Relaxed surfaces of TcTa7ZnCu7N16 (C2/m)

Miller indices refer to the conventional cell with roughly a = 10.9 Å, b = 12.5 Å, c = 6.8 Å, beta = 122.0°. A slab's termination, or an adsorbate's site, needn't be the most stable one. Unless it was free, the lattice is the bulk crystal's, which may come from another functional.

A (20-1) slab (14 Cu, 32 N, 14 Ta, 2 Tc and 2 Zn atoms, net moment 2 μB), relaxed in r2SCAN with the first 32 atoms held:
64
Lattice="8.7202 0 0 -0.2799 8.7157 0 0 0 23.8285" pbc="T T F"
N 4.562 4.711 10.049
N 0.321 0.332 10.102
N 6.829 2.492 10.059
N 2.272 6.905 10.059
Ta 6.956 0.437 10.517
Ta 0.213 6.966 10.517
Zn 1.556 1.606 10.613
Cu 7.949 3.86 10.613
Cu 5.776 5.964 10.613
Cu 3.603 8.069 10.613
Ta 4.876 2.776 10.709
Ta 2.618 4.962 10.709
N 2.79 2.881 11.123
N 5.003 0.72 11.166
N 0.559 5.023 11.166
N 6.99 7.218 11.177
N 7.359 0.85 12.652
N 5.154 3.051 12.675
N 2.884 5.25 12.675
N 0.613 7.383 12.652
Ta 5.396 1.001 13.214
Cu 8.562 2.107 13.248
Tc 3.111 3.213 13.214
Cu 6.381 4.319 13.179
Ta 0.827 5.425 13.214
Cu 4.112 6.517 13.179
Ta 7.332 7.571 13.214
Cu 1.831 8.625 13.248
N 3.338 1.176 13.753
N 1.068 3.374 13.753
N 7.584 5.576 13.776
N 5.33 7.759 13.776
N 8.494 1.996 7.472
N 6.291 4.204 7.536
N 4 6.423 7.536
N 1.722 8.554 7.472
Cu 3.099 1.24 8.043
Cu 1.14 3.137 8.043
Tc 0.394 0.407 8.083
Ta 6.524 2.328 8.141
Ta 4.447 4.593 8.098
Cu 7.409 5.556 8.132
Ta 2.117 6.596 8.141
Cu 5.315 7.584 8.132
N 4.506 2.399 8.419
N 2.254 4.581 8.419
N 6.73 0.263 8.539
N 0.046 6.734 8.539
N 5.675 1.332 15.281
N 1.149 5.715 15.281
N 7.625 7.874 15.257
N 3.423 3.534 15.457
Cu 0.441 0.456 15.624
Ta 3.473 1.375 15.659
Cu 6.988 2.581 15.675
Ta 1.263 3.515 15.659
Ta 7.782 5.729 15.714
Cu 2.355 7.067 15.675
Ta 5.477 7.962 15.714
Zn 4.659 4.811 15.886
N 1.644 1.698 16.289
N 8.135 3.906 16.304
N 5.903 6.095 16.342
N 3.643 8.257 16.304

A (120) slab (28 Cu, 64 N, 28 Ta, 4 Tc and 4 Zn atoms, net moment 8 μB), relaxed in r2SCAN with the first 64 atoms held:
128
Lattice="6.86 0 0 -2.1003 22.2597 0 0 0 23.8294" pbc="T T F"
N 4.767 2.822 10.039
N 3.347 0.057 10.092
N 6.252 5.606 10.069
N 0.836 8.441 10.05
N 2.248 11.198 10.071
N 3.717 13.997 10.104
N 5.153 16.76 10.066
N -0.236 19.523 10.083
Cu 5.285 13.109 10.532
Cu 0.925 4.773 10.637
Ta 4.506 4.798 10.63
Zn 2.38 7.604 10.62
Tc 5.81 7.604 10.62
Ta 0.253 10.411 10.61
Cu 3.835 10.435 10.603
Ta 1.855 13.142 10.581
Cu -0.12 15.985 10.581
Ta 3.158 15.97 10.602
Cu 1.33 18.734 10.62
Ta 4.76 18.734 10.62
Ta -0.499 21.498 10.639
Ta 2.905 2.066 10.66
Cu 6.335 2.099 10.709
Cu 2.78 21.483 10.659
N 1.043 1.211 11.136
N 1.412 15.151 11.148
N 2.511 4.01 11.17
N 3.924 6.767 11.19
N 5.368 9.602 11.171
N -0.007 12.386 11.202
N 2.895 17.944 11.158
N 4.366 20.708 11.174
N 0.812 10.15 12.628
N 3.741 15.769 12.639
N 3.299 1.828 12.655
N 4.77 4.592 12.672
N -0.608 7.385 12.681
N 2.297 12.934 12.658
N -1.707 18.526 12.66
N -0.238 21.325 12.693
Cu 1.33 20.437 13.121
Ta 1.303 1.038 13.191
Cu 4.885 1.053 13.17
Ta 2.905 3.802 13.209
Cu 6.335 3.802 13.209
Cu 0.925 6.551 13.248
Ta 4.506 6.566 13.228
Ta 5.81 9.394 13.249
Ta 0.551 12.125 13.219
Cu 3.83 12.101 13.226
Tc 1.855 14.932 13.209
Zn 5.285 14.932 13.209
Ta 3.158 17.738 13.199
Cu -0.12 17.763 13.192
Ta 4.76 20.47 13.17
Cu 2.38 9.427 13.298
N 6.418 0.219 13.737
N 1.04 3.013 13.747
N 3.948 8.539 13.725
N 2.511 5.776 13.763
N 5.416 11.338 13.759
N -0.031 14.095 13.779
N 1.412 16.93 13.76
N 2.898 19.713 13.791
N 6.198 3.856 7.522
N 2.213 9.422 7.488
N 3.719 12.203 7.535
N -0.256 17.798 7.533
N 1.144 20.646 7.51
N 4.806 1.074 7.562
N 0.858 6.651 7.559
N 5.18 14.989 7.55
Cu 3.808 8.624 8.048
Tc 3.254 0.165 8.13
Cu 0.94 3.03 8.062
Ta 4.516 3.056 8.128
Cu 2.391 5.8 8.12
Ta 6.088 5.786 8.146
Ta 0.572 8.537 8.128
Ta 2.085 11.274 8.141
Ta 4.962 16.834 8.149
Ta -0.493 19.628 8.149
Zn 6.449 0.422 8.16
Cu 5.264 11.424 8.214
Ta 3.555 14.05 8.154
Cu -0.12 14.185 8.181
Cu 1.306 16.987 8.169
Cu 2.708 19.83 8.197
N 5.406 7.771 8.393
N 2.538 2.191 8.515
N 0.022 10.589 8.545
N 1.503 13.356 8.531
N 2.941 16.165 8.518
N 4.371 18.998 8.528
N 3.96 4.982 8.604
N -1.04 21.69 8.635
N 1.844 0.846 15.194
N 3.704 17.553 15.225
N 3.293 3.538 15.302
N 4.723 6.371 15.311
N -0.698 9.18 15.299
N 0.783 11.947 15.285
N -1.733 20.345 15.315
N 2.258 14.764 15.436
Cu 4.957 2.706 15.632
Cu 0.924 8.351 15.648
Cu 2.401 11.112 15.615
Tc 6.511 0.112 15.7
Ta 1.298 2.908 15.68
Cu -0.501 5.549 15.661
Ta 2.703 5.702 15.68
Ta 4.109 8.486 15.676
Ta 5.58 11.262 15.688
Ta 0.233 13.999 15.702
Cu 5.273 16.736 15.709
Ta 1.576 16.75 15.684
Ta 3.149 19.48 15.702
Zn 1.215 22.114 15.669
Cu 3.856 13.912 15.781
Cu -0.136 19.506 15.768
N 6.521 1.89 16.32
N 1.061 4.738 16.296
N 2.484 7.546 16.279
N 3.946 10.333 16.295
N 5.452 13.114 16.341
N -0.053 15.885 16.27
N 1.467 18.68 16.307
N 2.859 21.462 16.268

A (130) slab (21 Cu, 48 N, 21 Ta, 3 Tc and 3 Zn atoms, net moment 9 μB), relaxed in r2SCAN with the first 40 atoms held:
96
Lattice="6.86 0 0 1.8548 15.1546 0 0 0 26.6113" pbc="T T F"
N 1.043 4.612 11.136
Cu 7.79 8.265 11.139
Ta 4.208 8.246 11.157
N 7.675 11.836 11.253
N 2.463 7.346 11.556
Cu 2.38 10.966 11.648
Ta 5.81 10.966 11.648
N 2.297 14.587 11.739
N 3.945 10.096 12.042
Ta 7.411 13.687 12.138
N 1.862 2.166 12.159
Cu 3.83 13.668 12.156
N 5.416 12.817 12.53
Ta 6.86 1.314 12.642
Cu 3.43 1.339 12.696
N 3.347 4.904 12.665
N 4.998 0.391 12.965
Ta 1.601 4.011 13.08
Cu 4.88 3.985 13.082
N 4.791 7.7 13.13
N 6.466 3.143 13.476
Tc 2.905 6.778 13.549
Zn 6.335 6.778 13.549
N 6.203 10.413 13.622
N 1.019 5.856 13.967
Ta 4.208 9.545 14.018
Cu 7.79 9.57 14.016
N 7.672 13.165 14.133
N 2.463 8.652 14.433
Cu 2.38 12.217 14.402
Ta 5.81 12.241 14.456
N 0.394 0.739 14.567
N 3.948 11.39 14.939
Cu 3.835 15.042 14.942
Ta 7.113 15.024 14.96
N 1.865 3.459 15.055
N 5.368 14.124 15.359
Cu 3.43 2.589 15.45
Ta 6.86 2.589 15.45
N 3.347 6.21 15.542
N 4.706 5.006 7.507
Cu 6.392 4.342 7.917
N 6.256 7.816 7.948
Ta 2.916 4.383 8.078
N 1.139 3.46 8.158
Ta 4.716 6.767 8.496
Cu 0.911 6.924 8.485
N 7.743 10.518 8.472
N 2.575 6.149 8.75
Ta 6.108 9.528 8.947
Cu 2.422 9.603 8.975
N 2.335 13.285 8.985
N 4.04 8.707 9.159
Cu 3.851 12.318 9.396
Ta 7.564 12.262 9.359
N 1.897 0.835 9.471
N 5.474 11.448 9.604
N 3.305 3.657 9.812
Tc 2.024 15.031 9.839
Zn 5.289 15.069 9.843
Ta 1.275 2.636 9.968
N 6.864 14.159 10.122
Cu 4.906 2.831 10.251
N 4.829 6.371 10.412
N 6.415 1.855 10.62
Cu 6.365 5.4 10.569
Ta 2.766 5.498 10.788
N 6.227 9.091 10.847
N 4.966 1.741 15.782
Ta 1.641 5.349 15.835
Cu 4.926 5.519 16.042
N 4.791 8.989 16.006
N 6.379 4.464 16.238
Cu 6.307 8.016 16.397
N 6.138 11.647 16.529
Ta 3.066 8.193 16.702
Cu 7.809 10.883 16.748
N 1.052 7.162 16.811
Ta 4.193 11.045 16.815
N 7.628 14.577 16.998
N 2.511 9.981 17.176
Tc 5.632 13.676 17.266
Zn 2.35 13.723 17.381
N 0.294 2.128 17.472
Cu 1.922 1.265 17.686
Ta 5.051 1.31 17.703
N 3.881 12.774 17.7
N 1.77 4.673 17.882
N 3.432 0.289 18.089
Ta 6.503 4.046 18.133
Cu 3.413 3.868 18.153
N 3.204 7.355 18.5
Ta 1.425 6.434 18.559
N 4.938 3.003 18.694
Cu 4.819 6.482 18.725
N 6.502 5.813 19.132

A (110) slab (14 Cu, 32 N, 14 Ta, 2 Tc and 2 Zn atoms, net moment 4 μB), relaxed in r2SCAN with the first 24 atoms held:
64
Lattice="6.86 0 0 2.9049 7.7717 0 0 0 29.0601" pbc="T T F"
N 1.04 2.157 12.073
Ta 1.303 0.11 12.207
Cu 4.885 0.118 12.182
N 4.767 5.856 12.395
N 9.323 7.292 12.995
Ta 2.905 5.209 13.129
Cu 6.335 5.161 13.094
N 3.299 3.206 13.296
N 7.903 4.702 13.966
Ta 1.303 2.643 14.066
Cu 4.885 2.664 14.052
N 1.886 0.599 14.195
N 6.418 2.067 14.865
Tc 0 0 15.011
Zn 3.43 0 15.011
N 3.347 5.704 15.157
N 7.879 7.172 15.827
Cu 4.88 5.108 15.97
Ta 8.462 5.129 15.956
N 1.862 3.07 16.056
N 6.466 4.566 16.726
Cu 3.43 2.611 16.928
Ta 6.86 2.563 16.893
N 0.442 0.48 17.027
N 5.794 6.918 7.441
N 6.17 3.495 7.737
Zn 8.811 5.262 8.079
Tc 6.299 5.391 8.069
N 3.736 4.768 8.454
Cu 7.719 2.861 8.55
Ta 4.547 2.881 8.692
N 4.772 0.89 8.766
N 2.478 2.222 9.21
Ta 3.048 0.3 9.294
Cu 6.381 0.45 9.471
N 6.162 5.914 9.894
N 3.901 7.433 10.201
Ta 4.141 5.471 10.26
N 4.767 3.334 10.558
Cu 7.741 5.35 10.554
N 2.468 4.733 11.203
N 3.31 0.666 11.366
Ta 2.963 2.629 11.389
Cu 6.291 2.7 11.368
N 5.015 1.918 17.562
Ta 5.482 0.038 17.764
Cu 4.882 7.674 17.797
N 8.799 5.582 17.942
Cu 3.65 4.966 18.41
N 6.466 7.099 18.495
Ta 6.927 4.977 18.666
N 7.283 3.02 18.869
Cu 1.938 2.236 19.533
N 5.062 4.5 19.514
N 5.774 0.365 19.918
Ta 5.421 2.436 20.045
Cu 9.01 5.982 19.983
N 3.554 1.896 20.281
Ta 6.552 7.727 20.334
Cu 0.621 0.024 20.647
N 7.313 5.638 20.759
Ta 5.613 5.067 21.316
N 5.008 6.98 21.354
N 5.767 3.169 21.73
